Pt6AgSb (Fm-3m)

This crystal was built from Pt6CuSb (Fm-3m; itself a constructed crystal) by replacing Cu by Ag.

We optimised the atoms and lattice with plane-wave r2SCAN, keeping the symmetry. For comparison we relaxed it with the hybrid HSE06, PBEsol and the machine-learned potential PET-OMat-S.

Computing times, on virtual CPUs of a shared AMD EPYC server
Method | k-points | One run
r2SCAN | 9×9×9 | 40 s on 1 CPU
PBEsol | 9×9×9 | 28 s on 1 CPU
r2SCAN+D3(BJ) | 9×9×9 | 25 s on 1 CPU
HSE06 | 7×7×7 | 32 s on 8 CPUs
PET-OMat-S | n/a | under 1 s on 1 CPU
One run is the wall time to compute the 8-atom cell from scratch, at fixed geometry with those k-points, plus any analysis of its bands, orbitals and charges, which differs between methods.

HSE06 tends to make a metal's bands too wide and its moments too large, so a GGA is often nearer to measurement. The density of states is a broadened average over interpolated bands, and can be 20% or more from the value at the Fermi level itself.

The crystal is cubic (Fm-3m). Its primitive cell in extended XYZ format, in Å:
8
Lattice="0 4.0053 4.0053 4.0053 0 4.0053 4.0053 4.0053 0" pbc="T T T"
Ag 0 0 0
Sb 4.005 4.005 4.005
Pt 0 2.003 2.003
Pt 2.003 4.005 2.003
Pt 4.005 2.003 2.003
Pt 2.003 0 2.003
Pt 2.003 2.003 4.005
Pt 2.003 2.003 0

Property | r2SCAN | HSE06 | PBEsol | PET-OMat-S
Formation energy (eV/atom) | −0.120 | −0.212 | −0.113 | −0.121
Volume per atom (Å³) | 16.06 | 15.91 | 15.78 | 16.39
Bulk modulus (GPa) | n/a | 223 | 232 | 190
Density of states at E_F (states/eV per atom) | 0.69 | 0.49 | 0.74 | n/a
Shear modulus (GPa) | n/a | 53 | 58 | 37
Debye temperature from elasticity (K) | n/a | 227 | 237 | 191
Highest phonon at Γ (cm⁻¹) | 194 | n/a | 199 | 189

It has no band gap in r2SCAN, and the states at the Fermi level are mainly Pt d. It has none in HSE06 either.

At 0 K, r2SCAN finds no imaginary vibration at the zone centre.